Relaxed structures from a DFT study of an O vacancy near the interface of amorphous Al2O3 on amorphous InGaZnO4

They can include metastable forms and reference structures, such as a clean host or a free molecule. Learned potentials proposed many of the starting structures, and made any amorphous part.

A periodic cell (Al104Ga40In40O315Zn40), relaxed in HSE06:
539
Lattice="11 11 0 -11 11 0 0 0 25.6374" pbc="T T T"
O -3.407 9.442 0.208
O 7.597 9.48 0.17
O 0.278 9.891 0.208
O 0.278 20.895 0.188
Ga -2.663 3.756 0.298
Ga -2.709 14.727 0.3
In 2.596 3.938 0.491
In 2.587 14.936 0.462
O 5.725 7.213 0.6
Zn -4.036 11.225 0.564
Zn 6.93 11.233 0.637
Zn -7.432 11.524 0.638
O -5.303 7.184 0.651
Zn 3.551 11.548 0.652
In 3.604 7.518 1.033
In -1.571 9.028 1.012
Ga -5.271 16.343 1.021
In -1.587 20.072 1.011
O -1.982 5.311 1.11
In -7.434 7.475 1.051
O 1.408 7.696 1.102
O -5.061 14.207 1.141
O -2.015 16.291 1.069
Ga 5.692 16.287 1.062
In -0.049 17.124 1.137
O 1.394 18.702 1.101
O 3.882 5.394 1.206
In 0.004 6.098 1.207
O 5.814 14.21 1.156
O 3.837 16.371 1.274
O -1.899 2.662 1.587
Zn 0.009 2.856 1.634
O -7.652 9.818 1.594
O 3.348 9.815 1.552
O -7.829 13.178 1.641
O 3.031 13.206 1.618
O -1.927 13.644 1.612
Zn -0.011 13.876 1.575
O 0.428 0.924 1.694
O 0.402 11.95 1.693
Zn -9.541 9.643 1.786
Zn 1.48 9.622 1.799
O 1.006 4.408 2.169
O 0.899 15.461 2.171
O -5.069 11.26 2.296
O 5.811 11.274 2.292
O 8.818 10.538 2.448
O -1.362 7.53 2.516
O -2.144 10.509 2.467
Ga -5.14 13.07 2.5
Ga 5.793 13.091 2.549
O -1.329 18.528 2.478
O -4.59 16.578 2.808
O -4.631 5.528 2.853
Zn -2.556 16.808 2.918
Zn -2.54 5.8 2.963
O 4.322 7.728 3.02
O -6.748 7.645 3.072
Ga -0.587 11.264 3.05
Ga 10.377 11.278 3.051
In 4.293 9.881 3.432
Ga -8.071 13.023 3.428
Ga 2.808 13.008 3.415
Zn -2.167 2.836 3.494
O 0.43 9.698 3.473
In -6.742 9.784 3.457
Zn -2.043 13.859 3.516
O 0.455 20.733 3.477
O 1.024 6.658 3.647
O 1.06 17.703 3.679
O -3.744 12.99 3.836
O 7.137 13.046 3.802
O -6.284 13.678 3.847
Ga -0.236 7.945 3.922
O 4.564 13.64 3.852
Zn 4.949 15.631 3.936
Zn -6.03 15.715 3.888
Ga -0.241 18.983 3.907
Ga 1.488 4.811 3.973
In -3.615 10.789 3.993
Ga 1.326 15.861 3.954
In 7.385 10.906 4.119
O 2.894 11.331 4.094
Zn 2.871 7.106 4.17
O 1.672 2.923 4.348
O -1.668 4.527 4.273
O 3.255 5.234 4.347
In -5.027 7.244 4.288
In 6.002 7.318 4.285
O -4.966 9.306 4.348
O -7.908 11.368 4.259
O -1.689 15.561 4.264
Zn 2.847 18.107 4.295
O -0.882 1.492 4.374
O 6.043 9.368 4.371
O 1.604 13.993 4.355
O -0.869 12.399 4.463
O 3.184 16.165 4.551
O -3.15 6.809 4.991
Zn 1.632 10.159 5.023
O -3.093 17.954 4.979
O -8.05 8.848 5.131
O 2.963 8.792 5.081
Zn -9.413 10.229 5.084
Ga -4.918 13.53 5.241
O -4.735 15.297 5.431
O 8.747 10.186 5.52
Ga 5.65 13.377 5.484
O 6.089 15.175 5.509
O -2.481 10.133 5.623
Zn -0.384 3.473 5.705
O -0.414 8.12 5.712
Zn 0.119 13.98 5.695
O -0.41 19.079 5.688
O 0.974 4.882 5.856
O 6.393 11.786 5.866
O -4.994 11.864 5.88
O 0.842 15.927 5.886
In -2.903 4.858 5.96
In -2.709 16.109 5.968
O -6.013 6.835 6.131
O 5.075 6.83 6.139
Zn -7.119 11.875 6.182
In 2.466 3.131 6.414
In 9.806 11.778 6.39
In 2.769 15.05 6.371
O -2.07 2.821 6.514
In -2.367 8.123 6.523
In -1.194 11.516 6.455
In -2.336 19.328 6.519
O 4.093 13.344 6.586
Zn 0.326 6.51 6.666
O -10.382 10.683 6.651
O 0.802 10.711 6.707
Zn 0.268 17.57 6.724
In 3.84 8.275 6.897
In -7.214 8.26 6.965
O -1.31 13.581 6.984
Zn 2.735 11.948 7.11
O 0.585 2.533 7.213
O 1.463 13.539 7.195
O -1.57 6.236 7.312
O -6.664 10.32 7.26
O 4.082 10.382 7.264
Zn -5.504 16.271 7.32
O -1.619 17.363 7.388
Zn -5.451 5.492 7.474
O 1.718 7.709 7.606
In -4.487 10.728 7.598
O 1.678 18.743 7.623
In 6.412 10.849 7.653
O -6.978 15 7.659
O -3.891 8.721 7.809
O 7.092 8.86 7.806
O -3.583 15.434 7.753
O -3.731 4.59 7.879
Ga 0.822 9.315 7.94
Ga 0.767 20.386 7.91
O 3.928 15.517 8.016
O -2.539 11.437 8.112
O 8.516 11.557 8.094
In 7.993 13.651 8.426
In -2.91 13.571 8.496
O -4.886 12.826 8.633
O 6.048 12.897 8.633
Ga 4.386 13.749 8.558
O -0.852 9.079 8.701
O -0.905 20.104 8.692
Ga -6.556 13.612 8.759
In 0.254 14.027 8.838
Zn -2.444 5.571 8.976
O 4.188 8.332 9.005
O -6.859 8.384 9.045
Zn -2.465 16.517 8.992
In 0.241 3.084 9.149
Ga 3.887 10.235 9.143
Ga -7.085 10.286 9.124
O 3.326 12.185 9.12
O 5.804 6.076 9.205
O -9.039 9.825 9.307
O -7.531 12.127 9.346
O -5.194 6.199 9.358
O 1.981 9.777 9.364
O -1.654 3.792 9.595
Zn 2.274 7.618 9.578
In 6.274 8.111 9.58
O -0.012 12.096 9.555
O -1.569 14.793 9.613
Zn 2.212 18.708 9.625
In -4.729 8.179 9.674
O -5.205 10.327 9.724
O 5.697 10.388 9.732
O -0.032 1.172 9.886
In 9.365 10.934 9.926
In -1.592 10.894 9.954
O 1.676 14.917 10.02
O 1.825 3.936 10.063
O -2.661 7.058 10.244
Ga -1 7.903 10.187
Zn -9.28 11.511 10.211
Zn 1.688 11.514 10.175
O -2.726 18.055 10.216
Ga -1.062 18.93 10.162
O 0.515 6.934 10.408
O -6.435 14.492 10.438
O 4.507 14.46 10.376
Ga 4.642 16.32 10.441
O 0.449 17.965 10.414
Ga 4.744 5.332 10.475
Zn 6.121 12.222 10.541
Zn -4.784 12.099 10.554
O -2.866 12.462 10.576
O 8.054 12.454 10.603
O 3.237 6.465 10.807
O 3.161 17.48 10.805
Ga 2.864 14.033 11.196
Ga 2.944 3.016 11.299
O -1.24 9.376 11.341
O -1.301 20.393 11.326
In 1.294 5.393 11.637
In 1.221 16.377 11.593
In -1.877 2.791 11.749
O 2.178 12.437 11.749
In -1.821 13.829 11.733
O -8.79 12.442 11.816
O -7.658 9.39 11.904
O 3.361 9.389 11.902
Zn -3.473 6.261 11.973
Ga -6.804 7.548 12.024
Ga 4.228 7.582 12.019
O -5.145 8.516 11.99
O 5.882 8.536 11.964
Zn -3.423 17.288 12.003
O -0.093 3.744 12.106
O -5.589 5.958 12.081
O 5.483 5.988 12.079
O -5.703 12.213 12.228
O 5.249 12.236 12.242
O -0.072 14.734 12.181
O -2.889 4.51 12.416
Zn 4.978 10.359 12.446
O -2.872 15.518 12.405
Zn -6.061 10.351 12.486
O 2.852 15.289 12.503
O 2.891 4.302 12.57
O -0.845 12.144 12.839
O -0.862 1.184 12.897
Ga 0.963 1.304 13.145
Ga -1.217 8.92 13.133
Ga 0.976 12.3 13.123
Ga -1.219 19.945 13.114
O -2.723 7.754 13.217
O -2.712 18.759 13.228
Ga -8.746 9.129 13.385
Ga 2.265 9.122 13.379
O 0.529 19.277 13.45
Zn 4.387 4.95 13.503
O 3.271 7.351 13.543
O 0.541 8.261 13.453
Zn 4.336 15.911 13.482
O 3.24 18.365 13.555
O 0.593 5.591 13.664
Ga -5.039 13.04 13.696
Ga 5.93 13.049 13.706
O 0.622 16.602 13.67
Ga -4.33 8.442 13.776
Ga 6.679 8.455 13.771
O -3.189 13.197 13.8
O 7.782 13.201 13.818
Al -0.032 3.988 13.868
Al 0.012 15.001 13.932
O -9.496 10.769 13.981
O 1.523 10.767 13.966
O -5.109 14.839 14.016
O 5.865 14.848 14.038
Al -3.254 4.07 14.084
O -4.763 10.196 14.096
O 6.243 10.204 14.092
Al -3.234 15.07 14.075
O 1.024 2.674 14.346
O 1.033 13.637 14.352
O -1.51 9.926 14.616
O 9.479 9.933 14.608
Al 0.644 6.96 14.68
Al 0.655 17.974 14.674
O -1.525 3.879 14.841
In -1.691 12.052 14.813
In 9.288 12.06 14.839
O -1.52 14.877 14.846
O -3.537 5.586 15.056
O -7.897 9.245 15.139
O 3.103 9.234 15.133
O -3.529 16.586 15.052
O -5.26 7.618 15.239
O 5.752 7.625 15.235
O 4.152 5.715 15.391
Al -7.357 7.52 15.357
Al 3.651 7.517 15.356
O -5.675 12.462 15.377
O 5.314 12.46 15.39
O 4.133 16.712 15.38
O -0.802 7.229 15.626
O -0.795 18.229 15.62
Al -9.052 10.449 15.716
Al 1.953 10.445 15.706
Al -4.817 10.941 15.693
Al 6.181 10.943 15.692
O 1.982 6.761 15.76
O 1.975 17.775 15.78
O 3.081 3.421 15.868
Al -5.167 5.695 15.853
O 3.08 14.419 15.869
Al -5.15 16.707 15.864
Al 1.393 2.559 16.116
Al 2.488 5.064 16.149
Al -2.368 6.489 16.079
Al -1.166 8.967 16.082
Al 1.403 13.547 16.119
Al 2.48 16.065 16.141
Al -2.356 17.489 16.075
Al -1.165 19.967 16.06
O -3.173 11.305 16.233
O 7.821 11.303 16.246
O -8.763 12.031 16.321
O 2.246 12.021 16.324
O -0.465 1.895 16.417
O 0.71 4.283 16.415
O -2.809 8.247 16.382
O 8.201 8.246 16.383
O 0.466 9.663 16.399
O -0.466 12.885 16.417
Al -6.395 13.767 16.427
Al 4.6 13.766 16.438
O 0.703 15.275 16.362
O 0.457 20.668 16.404
Al -1.147 3.59 16.68
Al -1.148 14.583 16.676
O -5.469 9.762 16.812
O 5.533 9.762 16.81
O -5.237 15.103 16.788
O 5.753 15.103 16.796
Al -4.49 8.225 16.944
Al 6.523 8.235 16.943
O -2.08 5.136 17.209
O -2.913 13.793 17.225
O 8.079 13.796 17.225
O -2.077 16.135 17.208
O -7.034 7.685 17.306
O 3.965 7.685 17.305
O -4.343 6.399 17.374
O -4.339 17.408 17.376
Al -3.707 4.301 17.633
Al -3.701 15.295 17.631
O -8.284 10.178 17.69
O 2.723 10.172 17.694
Al -3.088 12.148 17.782
Al 7.907 12.154 17.793
O 2.602 5.237 17.909
Al -6.815 9.331 17.855
Al 4.193 9.328 17.858
O -6.697 12.929 17.934
O 4.298 12.932 17.947
O 2.59 16.232 17.902
O 1.532 2.55 18.122
Al 0.981 9.579 18.109
O 1.533 13.551 18.111
Al 0.971 20.582 18.115
Al -8.367 12.066 18.161
Al 2.635 12.059 18.166
Al 2.757 6.899 18.366
Al 2.749 17.897 18.355
O -0.718 3.489 18.532
Al 1.122 4.333 18.498
O -0.708 14.491 18.524
Al 1.127 15.328 18.517
O 1.382 7.949 18.582
O -0.814 9.081 18.566
O 1.383 18.953 18.585
O -0.81 20.085 18.588
Al -0.104 1.803 18.725
O -4.264 8.496 18.723
O 6.745 8.504 18.723
O -4.504 11.537 18.651
O 6.491 11.54 18.658
Al -0.105 12.797 18.711
O 0.093 5.756 18.847
O -1.664 11.807 18.756
O 9.337 11.813 18.761
O 0.098 16.756 18.848
O -10.139 11.197 18.87
O 0.861 11.195 18.86
Al -3.793 17.789 19.15
Al -1.543 5.041 19.222
Al -3.797 6.783 19.151
Al -1.542 16.044 19.213
O -3.539 4.734 19.338
O -2.065 6.827 19.349
Al -0.31 7.427 19.277
O -3.537 15.732 19.333
O -2.062 17.827 19.345
Al -0.309 18.43 19.279
Al -5.877 12.505 19.473
Al 5.119 12.502 19.486
O -6.447 9.354 19.633
O 4.558 9.352 19.634
Al -1.511 10.296 19.656
Al 9.492 10.305 19.666
Al -4.615 9.969 19.793
Al 6.387 9.972 19.8
O -7.649 11.878 19.889
O 3.346 11.869 19.897
O 3.478 6.767 19.972
O 3.475 17.763 19.961
O 1.838 4.281 20.309
O 1.845 15.273 20.306
O -5.042 6.388 20.36
O 5.959 6.388 20.351
O -5.01 13.799 20.446
O 0.442 1.901 20.502
O -3.001 10.17 20.503
O 8.001 10.186 20.509
O 0.441 12.9 20.489
O 5.991 13.8 20.457
Al -6.143 7.767 20.744
Al 4.864 7.768 20.749
Al -10.027 11.186 20.748
Al 0.97 11.184 20.739
O 2.056 9.744 20.842
Al -4.845 15.62 20.775
Al 6.158 15.621 20.787
O -1.217 4.7 20.946
O -8.931 9.749 20.853
Al -7.244 10.461 20.946
O -5.42 11.352 20.881
O 5.58 11.351 20.89
O -1.219 15.704 20.937
Al 2.946 5.469 21.031
O 0.117 7.453 20.998
Al 3.749 10.444 20.955
Al 2.947 16.468 21.027
O 0.118 18.453 21
O -0.562 10.358 21.093
O -0.558 21.364 21.103
Al 1.31 3.037 21.447
Al 1.311 14.028 21.442
O -4.793 8.787 21.456
O 6.22 8.785 21.451
O 4.371 4.561 21.617
O 4.373 15.567 21.619
Al 0.08 5.766 21.806
Al 1.669 8.159 21.761
Al -4.391 12.661 21.801
Al 6.612 12.664 21.811
Al 0.08 16.764 21.799
Al 1.673 19.157 21.764
O -7.37 8.26 22.008
O 3.632 8.294 21.995
Al -3.396 9.613 22.127
Al 7.604 9.625 22.132
O 1.849 17.279 22.148
O 1.852 6.29 22.151
O -2.728 13.341 22.224
O 8.271 13.351 22.247
O -3.81 4.85 22.305
O -3.808 15.85 22.285
Al -2.119 4.205 22.391
Al -2.124 15.201 22.376
O 1.003 11.431 22.547
O -8.31 13.453 22.476
O 2.688 13.456 22.476
O 0.471 3.997 22.638
O -9.991 11.43 22.559
O 0.463 14.989 22.623
O -7.127 10.939 22.748
O 3.866 10.945 22.749
Al -0.389 10.213 22.873
Al -6.855 14.358 22.897
Al 4.147 14.358 22.892
Al -0.387 21.224 22.882
O -1.94 9.058 22.988
O 9.066 9.072 22.987
O -3.996 11.099 22.996
O 7.008 11.113 23.002
O -1.207 5.925 23.077
O -5.382 13.394 23.108
O 5.613 13.389 23.115
O -1.198 16.924 23.078
O 0.762 8.825 23.264
Al -8.524 11.859 23.296
Al 2.468 11.86 23.292
O 0.763 19.824 23.261
O -5.953 6.449 23.611
O 5.045 6.467 23.555
Al -6.841 7.911 23.627
Al 4.159 7.931 23.613
Al -4.41 5.75 23.712
Al -5.638 10.825 23.704
Al 5.357 10.852 23.708
Al -4.414 16.768 23.678
Al -1.701 18.452 23.736
Al -1.707 7.444 23.754
Al -2.274 12.726 23.833
Al 8.706 12.723 23.86
O -1.667 3.54 24.197
O -3.405 7.148 24.194
O -5.625 9.127 24.239
O 5.375 9.145 24.215
O -1.008 11.514 24.167
O 9.996 11.531 24.177
O -1.683 14.537 24.177
O -3.403 18.163 24.156
Al 0.121 3.932 24.327
Al 0.099 14.932 24.306
O 2.843 8.049 24.744
O -6.935 14.444 24.669
O 4.067 14.475 24.657
O 2.843 19.045 24.758
O 2.149 11.544 24.95
Al 1.051 8.362 24.994
O -8.836 11.532 24.955
Al -5.27 13.642 24.986
Al 5.72 13.64 25.008
Al 1.049 19.374 24.99
O -4.285 4.611 25.11
Al 6.578 8.236 25.144
O -3.475 12.949 25.139
O -4.304 15.618 25.067
O 1.011 5.132 25.226
O -0.717 7.632 25.217
Al -4.441 8.2 25.184
O -5.779 11.801 25.199
O 5.198 11.815 25.202
O 7.506 12.961 25.166
O 1.006 16.118 25.211
O -0.726 18.642 25.21
O 0.604 2.565 25.324
O 0.559 13.558 25.302
Al 0.449 0.737 25.468
Al 0.44 11.725 25.465
